Relaxed crystal structures

Be6B2S (Immm), relaxed in r2SCAN:
{"group": "Immm", "cell": {"a": 3.349, "b": 10.004, "c": 4.871}, "sites": [["S", "2a", 0, 0, 0], ["B", "4g", 0, 0.333, 0], ["Be", "4j", 0.5, 0, 0.2956], ["Be", "8l", 0, 0.1863, 0.2794]]}

BeSi2S (R3m), relaxed in r2SCAN:
{"group": "R3m", "cell": {"a": 3.69, "c": 18.06}, "sites": [["Be", "3a", 0, 0, 0], ["Si", "3a", 0, 0, 0.1245], ["Si", "3a", 0, 0, 0.5041], ["S", "3a", 0, 0, 0.629]]}

BeB2S4 (I-4), relaxed in HSEsol:
{"group": "I-4", "cell": {"a": 4.666, "c": 8.816}, "sites": [["Be", "2a", 0, 0, 0], ["B", "2b", 0, 0, 0.5], ["B", "2c", 0, 0.5, 0.25], ["S", "8g", 0.2561, 0.2741, 0.1292]]}
